Relaxed structures from a DFT study of these cases:
- an O vacancy with added F near the interface of amorphous HfO2 on amorphous Al2O3
- an O vacancy near the interface of amorphous HfO2 on amorphous Al2O3

They can include metastable forms and reference structures, such as a clean host or a free molecule. Learned potentials proposed many of the starting structures, and made any amorphous part.

A periodic cell (Al52FHf40O158, net moment 1 μB), relaxed in r2SCAN:
251
Lattice="11 0 0 0 11 0 0 0 23.3476" pbc="T T T"
Al 3.355 7.162 0.043
O 0.803 4.531 0.148
Hf 0.102 6.575 0.204
Hf 1.253 9.512 0.373
Hf 4.766 2.299 0.461
O 9.722 3.093 0.509
O 3.791 5.453 0.546
O 7.261 7.344 0.505
O 2.48 0.176 0.567
Hf 8.253 1.822 0.785
Hf 4.593 9.979 0.988
O 10.187 8.296 1.123
Hf 8.191 8.993 1.062
O 1.808 7.6 1.165
O 4.494 7.816 1.342
O 8.694 10.999 1.495
O 7.509 5.052 1.579
O 1.038 1.95 1.695
O 6.406 9.833 1.775
Hf 5.38 5.8 1.878
O 4.468 1.167 2.035
O 5.117 3.758 1.962
O 10.243 5.696 2.006
Hf 0.117 3.799 2.143
O 0.982 9.833 2.39
O 7.125 1.764 2.615
O 3.528 9.941 2.67
Hf 2.398 0.721 2.778
O 1.691 4.411 3.042
Hf 2.946 8.01 3.079
Hf 10.724 8.275 3.151
O 8.501 9.016 3.152
Hf 8.461 5.277 3.333
O 3.948 6.288 3.35
Hf 7.436 10.891 3.359
O 9.583 3.505 3.519
O 6.622 6.48 3.489
Hf 5.317 2.624 3.679
O 1.252 7.137 3.704
O 3.505 1.828 4.156
O 9.456 6.954 4.193
O 7.118 3.976 4.318
O 8.991 0.552 4.496
O 1.282 0.852 4.45
O 4.526 4.229 4.606
Hf 2.606 5.181 4.615
Hf 7.484 7.945 4.725
O 6.387 9.762 4.716
Hf 8.419 2.514 5.035
O 3.224 8.543 4.963
O 10.818 9.136 4.961
O 6.466 1.573 5.159
Hf 10.793 0.088 5.487
O 1.906 3.528 5.575
Hf 5.72 5.572 5.619
O 7.754 6.057 5.74
O 5.773 7.603 5.862
Hf 4.646 9.29 6.038
O 4.169 0.267 6.106
Hf 2.626 1.642 6.121
O 10.056 5.096 6.13
O 1.329 6.062 6.064
Hf 10.521 7.191 6.115
O 10.299 2.084 6.172
O 8.606 8.615 6.211
O 3.819 5.869 6.469
O 1.415 0.02 6.849
O 8.108 3.176 6.887
O 4.317 2.81 6.984
Hf 0.632 4.136 7.019
Hf 5.659 1.25 7.184
O 0.911 8.208 7.336
O 9.901 10.622 7.406
O 7.734 0.828 7.508
O 6.27 5.005 7.492
Hf 8.414 5.11 7.477
Hf 7.919 9.84 7.571
Hf 2.555 6.952 7.673
O 5.881 10.134 7.684
O 1.578 2.436 7.848
O 3.684 8.709 7.84
O 9.569 6.933 7.868
Hf 9.434 1.8 8.074
O 10.054 3.818 8.416
O 1.479 5.341 8.418
Hf 0.627 9.934 8.383
Hf 4.852 4.051 8.583
O 3.842 0.826 8.725
O 5.982 2.379 8.9
O 4.082 5.91 9.272
O 10.971 0.822 9.379
O 8.353 9.25 9.368
Hf 4.227 9.946 9.439
O 8.338 5.484 9.524
Hf 2.142 1.665 9.656
O 3.183 3.5 9.691
O 2.086 10.351 9.767
Hf 9.389 7.337 9.874
O 10.967 8.663 9.916
O 8.847 2.184 9.976
O 2.23 7.311 9.961
O 5.733 8.466 10.001
Hf 2.172 5.213 10.301
O 5.777 10.961 10.441
Hf 9.544 4.061 10.51
O 0.775 3.765 10.556
O 5.569 4.01 10.743
Hf 5.446 1.916 10.832
Hf 4.467 7.156 10.857
O 10.48 6.041 11.009
Hf 7.181 9.611 11.051
Hf 10.104 0.861 11.299
O 3.597 1.488 11.312
O 3.598 8.974 11.26
Hf 1.476 8.894 11.386
O 8.317 7.877 11.492
O 1.184 1.44 11.638
O 8.141 0.296 11.727
O 8.188 4.443 12.009
Al 6.459 4.769 12.007
O 3.178 5.929 12.023
O 6.077 6.509 12.004
O 10.102 2.726 12.114
O 10.883 10.092 12.072
Al 0.811 3.188 12.242
O 6.316 2.069 12.657
Al 2.611 1.202 12.805
Al 10.687 6.266 12.773
O 1.066 7.433 12.844
Al 7.41 7.334 12.964
O 6.748 9.095 12.985
O 0.56 4.767 13.114
O 2.029 10.385 13.182
Al 7.983 1.324 13.287
O 2.191 2.939 13.377
O 8.995 6.337 13.549
O 9.698 0.701 13.607
Al 2.69 6.569 13.644
O 4.088 0.641 13.742
O 6.517 4.608 13.801
Al 0.224 10.631 13.831
Al 8.306 4.538 13.925
O 3.46 8.174 14.034
Al 5.484 1.567 14.168
O 8.521 2.798 14.227
Al 3.438 9.99 14.288
O 6.886 0.496 14.507
O 4.304 5.888 14.531
Al 6.742 9.732 14.641
Al 1.443 3.994 14.717
O 6.677 7.28 14.73
O 0.781 1.173 14.754
Al 10.111 2.079 14.82
Al 4.838 7.55 15.045
Al 5.365 4.654 15.101
O 1.892 5.748 15.079
O 10.742 9.615 15.206
O 10.726 3.759 15.311
O 5.098 9.534 15.304
O 5.136 2.863 15.351
O 8.14 9.158 15.557
O 8.352 5.175 15.763
Al 8.162 7.274 15.845
O 2.865 10.651 15.835
O 2.176 3.025 16.097
Al 1.854 1.109 16.218
O 9.454 1.167 16.182
O 9.945 7.019 16.151
Al 9.24 10.364 16.315
Al 10.18 5.134 16.403
Al 10.976 8.419 16.5
O 4.344 7.452 16.736
Al 2.153 6.209 16.794
O 5.829 4.899 16.863
Al 4.26 10.218 16.976
Al 5.423 2.491 17.104
O 1.58 7.889 17.129
F 0.607 0.499 17.336
O 4.953 0.837 17.262
O 7.164 2.82 17.323
Al 7.612 4.62 17.308
O 0.656 5.439 17.354
Al 8.438 1.636 17.5
O 7.377 7.194 17.484
O 10.122 9.53 17.634
O 7.895 10.977 17.567
O 2.783 1.483 17.834
Al 2.574 3.398 17.79
O 3.18 5.197 17.835
Al 5.663 7.698 17.841
O 9.526 4.314 17.88
O 5.583 9.433 18.04
O 3.008 10.016 18.285
O 4.416 3.245 18.426
Al 4.9 5.052 18.435
Al 2.143 8.594 18.672
Al 6.982 10.183 18.789
O 1.218 3.488 18.966
Al 0.164 5.026 19.048
O 7.612 5.11 19.042
Al 10.823 10.48 19.022
O 9.1 2.048 19.051
O 5.342 6.628 19.189
Al 8.055 6.931 19.253
Al 2.818 0.43 19.399
Al 8.831 3.823 19.547
O 9.782 6.782 19.464
O 7.72 8.8 19.565
O 0.675 8.996 19.555
O 1.027 0.585 19.747
O 1.168 6.253 19.928
O 3.077 7.928 19.989
O 6.778 0.41 20.115
O 2.877 1.99 20.343
Al 1.132 2.285 20.266
O 5.41 4.461 20.277
O 9.565 10.831 20.267
Al 4.066 3.235 20.408
Al 0.032 7.576 20.381
Al 8.343 1.281 20.5
O 10.289 4.205 20.515
O 3.904 10.617 20.609
Al 2.718 6.318 20.791
O 7.901 3.041 20.863
Al 5.769 6.089 21.001
O 7.343 6.918 21.011
O 3.03 4.542 21.124
Al 4.065 8.858 21.184
Al 5.397 0.303 21.305
Al 7.338 8.65 21.289
O 5.164 2.25 21.428
O 5.761 9.344 21.599
Al 6.462 3.497 21.667
O 4.381 6.976 21.739
O 0.555 2.447 21.94
Al 9.686 10.633 22.011
O 0.109 8.077 22.099
O 8.601 1.006 22.275
Al 10.419 3.883 22.343
O 6.42 5.1 22.443
O 1.99 6.359 22.429
O 8.527 9.34 22.395
O 9.497 5.537 22.704
O 3.183 8.974 22.808
Al 2.556 4.567 22.91
O 0.171 10.962 22.867
O 5.256 0.406 23.069
O 2.897 2.81 23.247
Al 1.413 1.563 23.309
O 6.702 2.728 23.315
Al 7.828 5.766 23.305

A periodic cell (Al52FHf40O158, net moment 1 μB), relaxed in r2SCAN:
251
Lattice="11 0 0 0 11 0 0 0 23.3476" pbc="T T T"
Al 3.268 7.152 0.047
O 0.744 4.508 0.174
Hf 0.02 6.53 0.32
Hf 1.176 9.503 0.348
Hf 4.686 2.276 0.439
O 2.404 0.164 0.525
O 9.663 3.072 0.525
O 3.718 5.45 0.541
O 7.095 7.292 0.566
Hf 8.163 1.837 0.819
Hf 4.498 9.99 0.988
Hf 8.046 8.955 1.114
O 1.719 7.599 1.182
O 9.996 8.192 1.202
O 4.404 7.819 1.341
O 8.589 10.98 1.474
O 7.447 5.005 1.573
O 0.988 1.935 1.677
O 6.293 9.838 1.823
Hf 5.329 5.81 1.858
O 4.394 1.121 1.997
O 5.041 3.745 1.952
O 10.153 5.599 2.027
Hf 0.059 3.746 2.174
O 0.833 9.893 2.334
O 7.033 1.762 2.6
O 3.391 9.922 2.654
Hf 2.34 0.728 2.759
O 1.619 4.422 3.063
Hf 2.866 7.986 3.092
Hf 10.619 8.406 3.173
O 8.416 9.058 3.193
Hf 8.412 5.262 3.327
O 3.872 6.266 3.321
Hf 7.356 10.909 3.409
O 9.52 3.465 3.535
O 6.576 6.465 3.482
Hf 5.29 2.629 3.664
O 1.12 7.232 3.713
O 3.483 1.824 4.133
O 9.396 6.967 4.166
O 7.07 3.955 4.335
O 1.257 0.866 4.44
O 8.966 0.567 4.479
O 4.509 4.221 4.614
Hf 2.611 5.133 4.622
Hf 7.44 7.921 4.738
O 6.336 9.74 4.74
O 3.201 8.513 4.97
O 10.741 9.186 5.006
O 6.46 1.524 5.121
Hf 8.38 2.51 5.062
Hf 10.764 0.134 5.492
O 1.906 3.493 5.57
Hf 5.703 5.538 5.667
O 7.735 6.03 5.739
O 5.747 7.571 5.879
O 1.321 6.04 6.034
Hf 4.629 9.273 6.034
O 4.185 0.255 6.069
Hf 2.644 1.622 6.117
O 10.049 5.072 6.101
Hf 10.534 7.17 6.06
O 10.284 2.097 6.183
O 8.564 8.591 6.22
O 3.8 5.867 6.454
O 1.423 0.024 6.82
O 8.083 3.174 6.914
O 4.364 2.813 7.001
Hf 0.633 4.122 7.006
Hf 5.651 1.227 7.206
O 0.916 8.21 7.294
O 9.904 10.627 7.41
O 7.731 0.818 7.477
O 6.273 5.009 7.541
Hf 8.425 5.11 7.476
Hf 7.923 9.828 7.57
Hf 2.543 6.958 7.65
O 5.881 10.112 7.688
O 1.608 2.431 7.835
O 9.609 6.912 7.832
O 3.694 8.697 7.844
Hf 9.421 1.79 8.084
O 10.071 3.804 8.398
O 1.498 5.33 8.392
Hf 0.656 9.94 8.353
O 3.851 0.78 8.629
Hf 4.902 4.001 8.659
O 6.001 2.313 8.955
O 4.123 5.889 9.293
O 8.405 9.225 9.349
O 0.002 0.822 9.36
Hf 4.285 9.937 9.424
O 8.39 5.486 9.524
Hf 2.225 1.667 9.616
O 3.188 3.52 9.691
O 2.127 10.344 9.745
Hf 9.45 7.325 9.843
O 2.219 7.32 9.889
O 10.998 8.691 9.899
O 8.86 2.19 9.976
O 5.802 8.463 9.982
Hf 2.184 5.249 10.284
O 5.854 10.939 10.428
O 0.802 3.782 10.536
Hf 9.618 4.05 10.489
O 5.644 3.974 10.777
Hf 4.561 7.134 10.835
Hf 5.65 1.881 10.956
O 10.581 6.052 10.971
Hf 7.264 9.598 11.04
O 3.751 1.494 11.248
O 3.643 8.947 11.224
Hf 10.21 0.841 11.287
Hf 1.531 8.885 11.323
O 8.411 7.857 11.475
O 1.311 1.454 11.58
O 8.256 0.282 11.72
O 6.174 6.504 11.946
O 8.296 4.432 12.001
Al 6.572 4.768 11.999
O 3.213 5.99 11.99
O 10.179 2.707 12.08
O 0.003 10.111 12.088
Al 0.884 3.176 12.211
Al 2.782 1.236 12.741
Al 10.778 6.278 12.737
O 6.464 2.086 12.775
O 1.133 7.463 12.821
Al 7.506 7.3 12.948
O 6.853 9.053 12.953
O 0.655 4.776 13.084
Al 8.126 1.358 13.287
O 2.127 10.513 13.252
O 2.239 2.913 13.36
O 9.117 6.333 13.533
O 9.863 0.766 13.631
Al 2.767 6.666 13.616
O 4.241 0.68 13.722
O 6.678 4.758 13.785
Al 8.433 4.562 13.928
Al 0.349 10.687 13.854
O 3.493 8.28 14.04
O 8.652 2.831 14.275
Al 3.55 10.071 14.309
O 7.147 0.41 14.429
Al 5.649 1.498 14.432
O 4.406 6.019 14.398
Al 6.909 9.686 14.603
Al 1.547 4.086 14.659
O 6.779 7.335 14.736
O 0.863 1.194 14.916
Al 10.226 2.12 14.902
Al 5.455 4.807 15.017
Al 4.899 7.646 15.013
O 1.993 5.835 15.053
O 5.181 3.096 15.177
O 10.826 9.653 15.197
O 10.848 3.815 15.329
O 5.245 9.536 15.253
O 8.257 9.168 15.631
O 8.442 5.228 15.781
Al 8.224 7.306 15.891
O 3.089 10.76 15.916
Al 2.188 1.331 16.047
O 2.411 3.192 15.988
O 10 7.084 16.208
O 5.501 1.025 16.263
O 9.614 1.219 16.305
Al 9.325 10.428 16.345
Al 10.254 5.183 16.412
Al 0.057 8.476 16.478
O 4.356 7.382 16.678
O 5.862 4.92 16.844
Al 2.269 6.253 16.786
Al 4.674 10.591 16.832
Al 5.502 2.657 16.913
O 1.59 7.891 17.171
O 7.253 2.895 17.293
Al 7.653 4.684 17.306
O 0.736 5.476 17.331
Al 8.472 1.668 17.539
O 7.374 7.196 17.492
O 10.363 9.718 17.634
O 7.995 10.983 17.631
O 2.349 1.559 17.762
Al 2.523 3.415 17.77
Al 5.635 7.716 17.803
O 9.587 4.404 17.933
O 3.189 5.233 17.92
O 5.622 9.478 17.95
O 4.405 3.196 18.291
O 4.349 0.515 18.407
Al 4.911 5.041 18.421
F 2.383 9.973 18.367
Al 1.848 8.401 18.836
Al 7 10.203 18.807
O 1.179 3.583 18.975
Al 0.136 5.07 19.014
O 9.081 2.079 19.115
O 7.584 5.105 19.054
O 5.367 6.653 19.17
Al 2.736 0.526 19.27
Al 7.966 6.921 19.286
Al 10.687 10.406 19.255
O 9.687 6.771 19.541
O 0.847 0.646 19.623
Al 8.817 3.856 19.585
O 7.677 8.793 19.577
O 0.491 8.942 19.794
O 1.121 6.364 19.885
O 3.062 7.923 19.951
O 6.713 0.417 20.12
Al 1.006 2.324 20.214
O 5.321 4.464 20.22
O 2.756 2.016 20.295
Al 3.977 3.23 20.363
O 9.404 10.808 20.377
Al 8.255 1.311 20.542
O 10.274 4.24 20.549
Al 10.873 7.498 20.564
O 3.698 10.581 20.604
Al 2.674 6.309 20.794
O 7.846 3.077 20.884
Al 5.692 6.09 20.99
O 2.964 4.54 21.12
O 7.267 6.926 21.052
Al 5.242 0.3 21.228
Al 3.958 8.865 21.18
Al 7.237 8.662 21.291
O 5.07 2.252 21.387
O 5.652 9.351 21.518
Al 6.377 3.482 21.657
O 4.299 6.962 21.728
O 0.476 2.43 21.925
Al 9.523 10.643 22.129
O 0 8.051 22.242
O 8.474 1.033 22.314
Al 10.362 3.875 22.367
O 6.33 5.083 22.421
O 1.903 6.347 22.42
O 8.385 9.32 22.456
O 9.423 5.536 22.729
O 3.094 8.948 22.805
Al 2.486 4.561 22.904
O 0.066 10.945 22.872
O 5.138 0.382 23.011
O 2.825 2.801 23.229
Al 1.345 1.557 23.282
O 6.61 2.713 23.3
Al 7.739 5.751 23.302

A periodic cell (Al52FHf40O158, net moment 1 μB), relaxed in r2SCAN:
251
Lattice="11 0 0 0 11 0 0 0 23.3476" pbc="T T T"
O 0.801 4.529 0.154
Hf 0.116 6.571 0.199
Hf 1.238 9.513 0.338
O 2.464 0.175 0.541
Hf 4.744 2.297 0.457
O 9.711 3.074 0.51
O 3.797 5.455 0.524
O 7.198 7.306 0.558
Hf 8.234 1.806 0.765
Hf 4.574 9.973 0.955
O 1.794 7.602 1.138
O 10.14 8.259 1.13
Hf 8.157 8.967 1.057
O 4.473 7.819 1.303
O 8.673 10.983 1.477
O 7.521 5.023 1.564
O 1.032 1.944 1.685
Hf 5.393 5.819 1.843
O 6.383 9.832 1.765
O 4.448 1.17 2.026
O 5.118 3.766 1.956
O 10.245 5.675 2.006
Hf 0.117 3.79 2.149
O 0.954 9.838 2.361
O 7.11 1.759 2.601
O 3.505 9.939 2.632
Hf 2.387 0.718 2.763
O 1.691 4.401 3.049
Hf 2.945 8.003 3.041
Hf 10.72 8.291 3.142
O 8.488 9.021 3.15
Hf 8.468 5.273 3.307
O 3.954 6.288 3.327
Hf 7.435 10.891 3.345
O 9.586 3.502 3.53
O 6.633 6.476 3.483
Hf 5.314 2.633 3.671
O 1.251 7.148 3.682
O 3.508 1.819 4.156
O 9.452 6.955 4.191
O 7.127 3.985 4.324
O 1.271 0.866 4.438
O 8.984 0.57 4.497
O 4.525 4.229 4.615
Hf 2.61 5.192 4.609
Hf 7.481 7.947 4.724
O 6.383 9.774 4.709
O 3.234 8.572 4.924
O 10.808 9.152 4.954
Hf 8.416 2.528 5.051
O 6.463 1.598 5.174
Hf 10.787 0.103 5.478
O 1.918 3.537 5.584
Hf 5.716 5.579 5.624
O 7.747 6.08 5.772
O 5.768 7.613 5.852
O 1.308 6.069 6.044
Hf 4.645 9.301 6.016
O 4.175 0.282 6.134
Hf 2.63 1.651 6.115
O 10.042 5.09 6.146
Hf 10.501 7.189 6.108
O 10.306 2.1 6.192
O 8.604 8.63 6.21
O 3.807 5.91 6.436
O 1.421 0.03 6.832
O 8.111 3.181 6.914
O 4.327 2.818 7.016
Hf 0.625 4.128 7.016
Hf 5.671 1.265 7.194
O 0.9 8.224 7.317
O 9.909 10.64 7.417
O 7.742 0.833 7.52
O 6.257 5.003 7.497
Hf 8.403 5.117 7.492
Hf 2.537 6.972 7.648
Hf 7.925 9.847 7.579
O 5.886 10.139 7.695
O 3.685 8.72 7.82
O 1.593 2.432 7.866
O 9.564 6.935 7.875
Hf 9.437 1.812 8.098
O 1.483 5.342 8.394
Hf 0.636 9.954 8.364
O 10.066 3.822 8.451
Hf 4.877 4.036 8.624
O 3.874 0.84 8.774
O 6.008 2.373 8.938
O 4.118 5.906 9.287
O 10.997 0.84 9.403
O 8.365 9.26 9.378
Hf 4.259 9.939 9.419
O 8.329 5.486 9.542
Hf 2.178 1.673 9.675
O 3.176 3.513 9.689
O 2.099 10.37 9.75
O 2.23 7.325 9.9
Hf 9.387 7.344 9.877
O 10.967 8.677 9.898
O 8.853 2.185 10.006
O 5.763 8.461 10.01
Hf 2.187 5.231 10.27
Hf 9.541 4.076 10.542
O 5.801 10.951 10.468
O 0.774 3.841 10.636
O 5.564 3.987 10.795
Hf 5.5 1.902 10.884
Hf 4.49 7.159 10.856
O 10.43 6.061 11.056
Hf 7.214 9.623 11.07
O 3.605 8.981 11.219
Hf 10.156 0.884 11.321
Hf 1.484 8.916 11.331
O 3.637 1.552 11.376
O 8.312 7.871 11.497
O 1.222 1.501 11.693
O 8.213 0.277 11.792
O 3.137 5.959 11.991
O 6.065 6.487 12.028
O 10.105 2.751 12.13
O 8.169 4.452 12.07
Al 6.429 4.748 12.075
O 10.921 10.105 12.077
Al 0.809 3.241 12.321
O 6.394 2.042 12.706
Al 10.661 6.317 12.81
O 1.044 7.486 12.775
Al 2.647 1.25 12.868
Al 7.403 7.326 12.96
O 6.747 9.082 12.986
O 0.507 4.813 13.206
O 2.066 10.419 13.198
Al 8.082 1.317 13.346
O 2.158 2.98 13.519
O 8.964 6.378 13.614
Al 2.635 6.666 13.581
O 9.83 0.733 13.653
O 4.142 0.62 13.774
O 6.473 4.541 13.87
O 3.558 8.178 13.897
Al 0.281 10.593 13.853
Al 8.268 4.5 13.959
Al 5.556 1.52 14.212
Al 3.514 9.952 14.227
O 8.633 2.792 14.304
O 6.971 0.46 14.536
O 4.239 5.836 14.463
Al 6.782 9.695 14.647
O 6.67 7.218 14.71
Al 1.52 4.25 14.761
O 0.875 1.115 14.927
Al 10.229 2.055 14.938
O 1.772 6.086 15.028
Al 4.848 7.48 14.968
Al 5.227 4.573 15.122
O 10.814 9.554 15.235
O 5.153 9.436 15.304
O 5.107 2.784 15.38
O 10.912 3.713 15.479
O 8.197 9.08 15.5
O 8.386 5.09 15.776
Al 8.2 7.206 15.772
O 2.919 10.421 15.818
O 9.98 6.922 16.147
O 9.514 1.091 16.242
O 2.603 4.162 16.252
Al 1.795 0.649 16.352
Al 10.188 5.099 16.428
Al 9.252 10.258 16.363
Al 0.013 8.312 16.514
O 4.267 7.25 16.665
Al 2.491 6.096 16.775
O 5.743 4.917 16.865
Al 4.34 10.2 16.964
Al 5.386 2.359 17.127
O 5.193 0.686 17.246
O 1.594 7.775 17.198
O 7.149 2.815 17.284
Al 7.497 4.63 17.262
F 0.566 0.026 17.398
O 0.735 5.555 17.395
O 7.384 7.102 17.402
Al 8.373 1.563 17.465
O 7.904 10.883 17.546
O 2.52 1.651 17.575
Al 5.647 7.563 17.748
O 10.03 9.312 17.664
Al 2.574 3.427 17.865
O 9.653 4.378 17.969
O 5.519 9.273 18.005
O 2.961 10.079 18.227
O 4.413 3.217 18.41
O 3.192 5.402 18.398
Al 4.937 5.021 18.546
Al 2.14 8.612 18.667
Al 6.874 10.146 18.72
O 1.133 3.594 18.941
O 9.06 1.999 19.006
O 7.601 5.05 18.996
Al 10.759 10.404 19.022
Al 0.038 5.085 19.137
O 5.51 6.622 19.197
Al 7.994 6.914 19.234
Al 2.718 0.504 19.288
Al 8.797 3.756 19.518
O 9.737 6.768 19.487
O 7.647 8.77 19.514
O 0.681 8.993 19.584
O 0.925 0.627 19.697
O 3.086 7.913 19.937
O 1.064 6.249 20.013
O 6.72 0.374 20.065
O 2.804 2.053 20.174
Al 1.032 2.332 20.21
O 5.39 4.461 20.3
O 9.505 10.768 20.261
Al 4.031 3.235 20.401
Al 10.989 7.596 20.414
Al 8.289 1.228 20.463
O 3.821 10.653 20.549
O 10.214 4.142 20.553
Al 2.713 6.239 20.64
O 7.816 2.979 20.792
Al 5.786 6.1 21.028
O 3.006 4.502 21.141
O 7.371 6.918 21.053
Al 4.02 8.868 21.135
Al 7.298 8.667 21.242
Al 5.329 0.301 21.261
O 5.104 2.237 21.407
O 5.711 9.358 21.546
Al 6.429 3.473 21.652
O 4.386 6.976 21.703
O 0.559 2.452 21.928
Al 9.649 10.614 22.012
O 0.089 8.114 22.124
O 8.572 0.997 22.247
Al 10.413 3.872 22.364
O 6.428 5.077 22.437
O 1.997 6.353 22.377
O 8.47 9.327 22.393
O 9.502 5.541 22.709
O 3.161 8.976 22.769
Al 2.547 4.577 22.897
O 0.138 10.962 22.857
O 5.219 0.403 23.036
O 2.882 2.807 23.243
Al 1.403 1.566 23.294
O 6.679 2.703 23.289
Al 7.829 5.765 23.292
Al 3.353 7.155 23.323
